Relaxed structures from a DFT study of Al(CH2CHCH2)(N(CH3)2) adsorbed on Al/Ir-terminated IrAl(110)

They can include metastable forms and reference structures, such as a clean host or a free molecule. Learned potentials proposed many of the starting structures, and made any amorphous part.

A slab (Al33C5H11Ir32N), relaxed in rev-vdW-DF2 with the first 32 atoms held:
82
Lattice="10.4141 0 0 -3.4714 9.8185 0 0 0 25" pbc="T T F"
Ir 0.868 1.227 6
Al 3.471 1.227 6
Ir 6.075 1.227 6
Al 8.678 1.227 6
Al 0 3.682 6
Ir 2.603 3.682 6
Al 5.207 3.682 6
Ir 7.81 3.682 6
Ir -0.868 6.136 6
Al 1.736 6.136 6
Ir 4.339 6.136 6
Al 6.943 6.136 6
Al -1.736 8.591 6
Ir 0.868 8.591 6
Al 3.471 8.591 6
Ir 6.075 8.591 6
Al 0 0 8.126
Ir 2.603 0 8.126
Al 5.207 0 8.126
Ir 7.81 0 8.126
Ir -0.868 2.455 8.126
Al 1.736 2.455 8.126
Ir 4.339 2.455 8.126
Al 6.943 2.455 8.126
Al -1.736 4.909 8.126
Ir 0.868 4.909 8.126
Al 3.471 4.909 8.126
Ir 6.075 4.909 8.126
Ir -2.603 7.364 8.126
Al 0 7.364 8.126
Ir 2.603 7.364 8.126
Al 5.207 7.364 8.126
Ir 0.873 1.223 10.191
Ir 6.041 1.25 10.225
Ir 2.627 3.644 10.209
Al -0.018 3.671 10.245
Ir 7.785 3.707 10.196
Ir -0.873 6.139 10.196
Ir 4.323 6.158 10.223
Ir 0.905 8.568 10.229
Ir 6.073 8.599 10.2
Al 3.466 1.218 10.325
Al 8.681 1.237 10.262
Al 5.204 3.681 10.314
Al 1.72 6.135 10.301
Al 6.953 6.161 10.271
Al -1.731 8.597 10.265
Al 3.474 8.595 10.309
Ir 7.819 0.044 12.281
Ir -0.866 2.466 12.273
Ir 0.791 4.847 12.267
Al 3.357 4.924 12.28
Ir -2.591 7.398 12.284
Ir -0.885 9.773 12.3
Al 5.189 0.009 12.401
Al 6.998 2.495 12.424
Ir 6.072 4.925 12.357
Al 5.24 7.384 12.45
Al 1.697 2.4 12.487
Ir 4.317 2.5 12.499
Al -0.021 7.334 12.468
Ir 2.612 7.346 12.479
Al -0.003 0.026 12.562
Al 8.638 4.907 12.562
Al 4.908 4.421 14.396
C 3.308 6.968 14.615
C 2.034 7.624 14.572
N 4.62 2.577 14.8
H 4.155 7.638 14.823
H 6.711 2.143 14.947
H 1.169 7.041 14.909
H 1.98 8.674 14.874
H 5.643 0.749 15.226
H 2.537 2.783 15.191
H 2.512 5.046 15.173
C 3.475 5.587 15.211
H 3.166 1.124 15.349
C 5.748 1.836 15.384
C 3.395 2.188 15.529
H 3.717 5.717 16.286
H 5.792 2.017 16.475
H 3.532 2.347 16.615

A slab (Al33C5H11Ir32N), relaxed in rev-vdW-DF2 with the first 32 atoms held:
82
Lattice="10.4141 0 0 -3.4714 9.8185 0 0 0 25" pbc="T T F"
Ir 0.868 1.227 6
Al 3.471 1.227 6
Ir 6.075 1.227 6
Al 8.678 1.227 6
Al 0 3.682 6
Ir 2.603 3.682 6
Al 5.207 3.682 6
Ir 7.81 3.682 6
Ir -0.868 6.136 6
Al 1.736 6.136 6
Ir 4.339 6.136 6
Al 6.943 6.136 6
Al -1.736 8.591 6
Ir 0.868 8.591 6
Al 3.471 8.591 6
Ir 6.075 8.591 6
Al 0 0 8.126
Ir 2.603 0 8.126
Al 5.207 0 8.126
Ir 7.81 0 8.126
Ir -0.868 2.455 8.126
Al 1.736 2.455 8.126
Ir 4.339 2.455 8.126
Al 6.943 2.455 8.126
Al -1.736 4.909 8.126
Ir 0.868 4.909 8.126
Al 3.471 4.909 8.126
Ir 6.075 4.909 8.126
Ir -2.603 7.364 8.126
Al 0 7.364 8.126
Ir 2.603 7.364 8.126
Al 5.207 7.364 8.126
Ir 0.861 1.243 10.204
Ir 6.12 1.195 10.249
Ir 2.598 3.683 10.2
Ir 7.794 3.683 10.203
Ir -0.884 6.148 10.184
Ir 4.328 6.123 10.184
Al -1.722 8.619 10.227
Ir 0.87 8.601 10.197
Ir 6.047 8.618 10.212
Al 3.479 1.238 10.282
Al 8.681 1.235 10.337
Al -0.018 3.703 10.279
Al 5.203 3.671 10.258
Al 1.709 6.122 10.261
Al 6.952 6.118 10.296
Al 3.462 8.588 10.304
Ir -0.858 2.535 12.312
Ir 4.369 2.481 12.277
Ir 0.826 4.912 12.301
Ir 6.059 4.934 12.343
Ir 2.531 7.311 12.27
Al 5.133 7.343 12.306
Ir -2.586 7.402 12.268
Ir -0.879 9.813 12.27
Al 0.018 0.022 12.446
Al 1.761 2.471 12.504
Al 6.974 2.51 12.463
Al -0.045 7.332 12.511
Al 1.709 9.816 12.453
Ir 4.357 9.754 12.505
Al 3.45 4.898 12.555
Al -1.711 4.939 13.037
Al 6.76 6.466 14.292
C 5.204 9.15 14.621
C 7.439 0.054 14.658
H 6.094 9.777 14.781
H 7.469 1.092 15.001
N 8.181 5.36 15.044
H 3.083 9.321 14.993
H 4.421 7.22 15.224
C 5.394 7.743 15.174
H 6.957 3.647 15.293
H -0.908 7.006 15.273
C 7.791 4.152 15.801
C -1.17 6.069 15.787
H 8.641 3.45 15.872
H -0.261 5.447 15.855
H 5.731 7.883 16.222
H 7.472 4.414 16.826
H -1.504 6.315 16.811

A slab (Al33C5H11Ir32N), relaxed in rev-vdW-DF2 with the first 32 atoms held:
82
Lattice="10.4141 0 0 -3.4714 9.8185 0 0 0 25" pbc="T T F"
Ir 0.868 1.227 6
Al 3.471 1.227 6
Ir 6.075 1.227 6
Al 8.678 1.227 6
Al 0 3.682 6
Ir 2.603 3.682 6
Al 5.207 3.682 6
Ir 7.81 3.682 6
Ir -0.868 6.136 6
Al 1.736 6.136 6
Ir 4.339 6.136 6
Al 6.943 6.136 6
Al -1.736 8.591 6
Ir 0.868 8.591 6
Al 3.471 8.591 6
Ir 6.075 8.591 6
Al 0 0 8.126
Ir 2.603 0 8.126
Al 5.207 0 8.126
Ir 7.81 0 8.126
Ir -0.868 2.455 8.126
Al 1.736 2.455 8.126
Ir 4.339 2.455 8.126
Al 6.943 2.455 8.126
Al -1.736 4.909 8.126
Ir 0.868 4.909 8.126
Al 3.471 4.909 8.126
Ir 6.075 4.909 8.126
Ir -2.603 7.364 8.126
Al 0 7.364 8.126
Ir 2.603 7.364 8.126
Al 5.207 7.364 8.126
Ir 0.87 1.228 10.198
Ir 6.069 1.224 10.198
Ir 2.592 3.681 10.198
Al 5.19 3.662 10.243
Ir 7.789 3.696 10.197
Ir 4.319 6.143 10.204
Ir -0.88 6.151 10.206
Ir 0.908 8.563 10.235
Ir 6.087 8.602 10.186
Al 3.468 1.218 10.278
Al 8.682 1.251 10.26
Al -0.025 3.687 10.281
Al 1.727 6.128 10.318
Al 6.96 6.135 10.303
Al -1.723 8.599 10.265
Al 3.473 8.6 10.295
Ir 7.829 0.07 12.27
Ir 4.334 2.464 12.276
Ir 9.53 2.465 12.294
Ir 0.818 4.875 12.298
Ir 6.038 4.909 12.303
Al 5.19 7.425 12.308
Ir -0.874 9.801 12.28
Ir 2.608 7.365 12.432
Ir 7.785 7.369 12.353
Al 5.207 0.035 12.464
Al 1.721 2.432 12.505
Al 6.949 2.51 12.507
Al 3.453 4.887 12.455
Al -0.049 7.32 12.476
Al 0.007 0.01 12.551
Al -1.708 4.844 12.975
Al 6.752 6.176 14.3
C 2.892 7.113 14.733
H 2.098 7.855 14.884
N 8.24 5.161 15.014
H 2.604 6.099 15.028
C 4.172 7.553 15.141
H 4.356 8.633 15.053
H -0.905 6.846 15.245
H 7.071 3.405 15.265
H 8.781 3.231 15.747
C 7.918 3.919 15.746
H -0.174 5.289 15.743
C -1.107 5.882 15.736
C 5.242 6.763 15.664
H 4.942 5.778 16.052
H 5.88 7.326 16.365
H 7.644 4.143 16.793
H -1.405 6.077 16.783

A slab (Al33C5H11Ir32N), relaxed in rev-vdW-DF2 with the first 32 atoms held:
82
Lattice="10.4141 0 0 -3.4714 9.8185 0 0 0 25" pbc="T T F"
Ir 0.868 1.227 6
Al 3.471 1.227 6
Ir 6.075 1.227 6
Al 8.678 1.227 6
Al 0 3.682 6
Ir 2.603 3.682 6
Al 5.207 3.682 6
Ir 7.81 3.682 6
Ir -0.868 6.136 6
Al 1.736 6.136 6
Ir 4.339 6.136 6
Al 6.943 6.136 6
Al -1.736 8.591 6
Ir 0.868 8.591 6
Al 3.471 8.591 6
Ir 6.075 8.591 6
Al 0 0 8.126
Ir 2.603 0 8.126
Al 5.207 0 8.126
Ir 7.81 0 8.126
Ir -0.868 2.455 8.126
Al 1.736 2.455 8.126
Ir 4.339 2.455 8.126
Al 6.943 2.455 8.126
Al -1.736 4.909 8.126
Ir 0.868 4.909 8.126
Al 3.471 4.909 8.126
Ir 6.075 4.909 8.126
Ir -2.603 7.364 8.126
Al 0 7.364 8.126
Ir 2.603 7.364 8.126
Al 5.207 7.364 8.126
Ir 0.871 1.225 10.192
Ir 6.031 1.247 10.232
Ir 2.639 3.652 10.229
Ir 7.792 3.7 10.195
Ir -0.865 6.135 10.192
Ir 4.365 6.123 10.199
Ir 0.868 8.595 10.196
Ir 6.079 8.591 10.195
Al 3.467 1.221 10.316
Al 8.678 1.227 10.267
Al -0.012 3.692 10.277
Al 5.197 3.672 10.323
Al 1.741 6.136 10.266
Al 6.967 6.147 10.276
Al -1.734 8.587 10.256
Al 3.475 8.584 10.267
Ir 9.537 2.467 12.273
Ir 0.876 4.912 12.274
Ir 6.097 4.938 12.347
Ir -2.572 7.371 12.271
Ir 2.611 7.362 12.274
Ir -0.901 9.769 12.282
Ir 4.341 9.799 12.271
Al 1.7 2.438 12.414
Al 6.984 2.436 12.357
Al 3.487 4.95 12.444
Al 10.396 0.001 12.521
Ir 4.327 2.424 12.511
Al 0.016 7.341 12.516
Al 5.213 7.363 12.516
Al 1.733 9.776 12.459
Al -1.652 4.948 12.918
C 3.538 2.78 14.542
Al 6.633 4.256 14.559
C 4.743 2.03 14.712
H 2.588 2.272 14.756
H 4.595 0.956 14.888
H 3.537 3.822 14.887
N 8.419 4.848 14.985
H 7.889 6.905 15.118
H 9.231 2.896 15.211
H 6.768 1.919 15.465
C 5.92 2.631 15.457
C -1.889 6.171 15.637
H -0.849 6.54 15.593
C -1.129 3.883 15.696
H -0.077 4.217 15.652
H 5.634 2.771 16.516
H 8.226 6.112 16.7
H 8.985 3.79 16.755

A slab (Al33C5H11Ir32N), relaxed in rev-vdW-DF2 with the first 32 atoms held:
82
Lattice="10.4141 0 0 -3.4714 9.8185 0 0 0 25" pbc="T T F"
Ir 0.868 1.227 6
Al 3.471 1.227 6
Ir 6.075 1.227 6
Al 8.678 1.227 6
Al 0 3.682 6
Ir 2.603 3.682 6
Al 5.207 3.682 6
Ir 7.81 3.682 6
Ir -0.868 6.136 6
Al 1.736 6.136 6
Ir 4.339 6.136 6
Al 6.943 6.136 6
Al -1.736 8.591 6
Ir 0.868 8.591 6
Al 3.471 8.591 6
Ir 6.075 8.591 6
Al 0 0 8.126
Ir 2.603 0 8.126
Al 5.207 0 8.126
Ir 7.81 0 8.126
Ir -0.868 2.455 8.126
Al 1.736 2.455 8.126
Ir 4.339 2.455 8.126
Al 6.943 2.455 8.126
Al -1.736 4.909 8.126
Ir 0.868 4.909 8.126
Al 3.471 4.909 8.126
Ir 6.075 4.909 8.126
Ir -2.603 7.364 8.126
Al 0 7.364 8.126
Ir 2.603 7.364 8.126
Al 5.207 7.364 8.126
Ir 0.908 1.204 10.23
Ir 6.073 1.232 10.203
Ir 2.595 3.686 10.209
Ir 7.814 3.68 10.193
Ir -0.87 6.129 10.2
Al 6.925 6.125 10.248
Ir 4.321 6.151 10.194
Ir 0.842 8.61 10.227
Ir 6.068 8.596 10.195
Al 3.475 1.231 10.31
Al 8.686 1.236 10.276
Al -0.004 3.676 10.273
Al 5.212 3.692 10.264
Al 1.732 6.136 10.296
Al -1.748 8.588 10.304
Al 3.475 8.606 10.264
Ir 7.813 0.008 12.28
Ir -0.848 2.461 12.281
Ir 4.367 2.492 12.284
Ir 0.846 4.932 12.343
Ir 6.08 4.919 12.274
Ir 7.734 7.306 12.265
Ir 2.596 7.369 12.333
Al -0.087 7.365 12.388
Al 6.921 9.81 12.45
Al 1.74 2.491 12.469
Al 6.968 2.482 12.53
Al 3.497 4.928 12.47
Ir -0.865 9.803 12.456
Al 1.761 9.816 12.455
Al 8.667 4.882 12.564
Al 5.157 7.344 12.567
Al 1.47 6.563 14.402
C -0.136 9.264 14.548
C 2.144 0.242 14.587
H 4.258 0.007 14.767
H 2.232 1.283 14.916
H -2.244 9.57 14.934
H -1.073 7.368 14.988
C -0.07 7.83 15.014
H 4.014 5.311 15.215
H 3.21 3.8 15.724
N 2.006 5.56 15.822
C 3.284 4.892 15.925
H 0.239 7.859 16.081
H 0.875 3.99 16.699
H 0.091 5.587 16.721
C 1.061 5.077 16.813
H 3.71 5.006 16.942
H 1.439 5.239 17.841
